Relaxed structures: GaAs/In0.875Ga0.125P on GaAs(001)

Each layer is strained to the substrate's lattice, and an alloy is one quasirandom cell.

A superlattice of the two layers (As24Ga27In21P24), relaxed in r2SCAN:
96
Lattice="7.9917 0 0 0 7.9917 0 0 0 35.001" pbc="T T T"
Ga 0.005 0.004 0.677
Ga 3.992 0.005 0.713
Ga 0.005 3.992 0.71
Ga 3.992 3.992 0.728
As 1.99 0.002 2.116
As 6.003 0.004 2.109
As 1.994 3.994 2.134
As 5.999 3.993 2.125
Ga 1.995 1.995 3.535
Ga 5.998 1.996 3.531
Ga 1.995 5.997 3.532
Ga 5.997 5.997 3.526
As -0.001 1.997 4.949
As 3.997 1.996 4.943
As 3.997 5.996 4.941
As 7.99 5.995 4.946
Ga -0.001 0 6.359
Ga 3.996 0 6.358
Ga -0.001 3.996 6.358
Ga 3.996 3.996 6.357
As 1.997 0 7.769
As 5.995 0 7.77
As 1.996 3.996 7.772
As 5.995 3.996 7.773
Ga 1.995 1.995 9.184
Ga 5.996 1.995 9.184
Ga 1.995 5.997 9.184
Ga 5.996 5.996 9.184
As 0 1.989 10.604
As 3.996 1.995 10.587
As 0 6.002 10.603
As 3.996 5.997 10.588
Ga 3.996 0 12.002
Ga 3.996 3.996 11.989
Ga 7.991 3.996 12.001
Ga -0.001 7.991 12.039
As 2.003 3.995 13.399
As 5.988 3.996 13.402
As 2.021 7.991 13.438
As 5.97 7.99 13.441
Ga 2.022 2.016 14.833
Ga 5.969 2.016 14.836
Ga 2.022 5.974 14.833
Ga 5.97 5.975 14.838
As 0.001 1.999 16.181
As 0.003 5.991 16.187
As 3.994 2.091 16.281
As 3.992 5.9 16.287
In 0.004 0.003 17.817
In 3.991 0.004 17.824
In 0.003 3.991 17.82
Ga 3.991 3.992 17.823
P 5.894 3.991 19.232
P 1.994 0.014 19.349
P 5.996 0.005 19.33
P 2.096 3.984 19.25
In 5.977 2.022 20.826
In 2.013 5.972 20.819
In 5.976 5.971 20.809
In 2.015 2.022 20.865
P 7.985 5.981 22.329
P 4.018 2 22.399
P 7.969 2.009 22.373
P 4 5.992 22.353
In 4.022 4.018 23.9
In 7.964 4.016 23.896
In 4.02 7.97 23.9
In 7.962 7.97 23.898
P 2.005 0.001 25.396
P 1.998 3.997 25.372
P 5.992 4.096 25.474
P 5.978 7.888 25.497
In 2.023 2.014 26.906
In 5.974 2.011 26.904
In 2.018 5.98 26.906
Ga 5.975 5.975 26.91
P 7.892 5.993 28.286
P 0.003 1.993 28.384
P 4.093 5.901 28.377
P 4 2.095 28.474
Ga 4.021 4.019 29.847
In 7.976 4.02 29.855
In 4.017 7.969 29.856
In 7.971 7.963 29.859
P 2.104 4.024 31.25
P 5.894 4.004 31.294
P 1.999 7.972 31.356
P 5.993 7.987 31.401
In 2.02 2.029 32.823
In 5.974 2.028 32.868
In 2.02 5.969 32.866
In 5.974 5.967 32.882
P 0.013 2.021 34.378
P 3.984 2.006 34.419
P 0.006 5.972 34.396
P 3.992 5.988 34.439
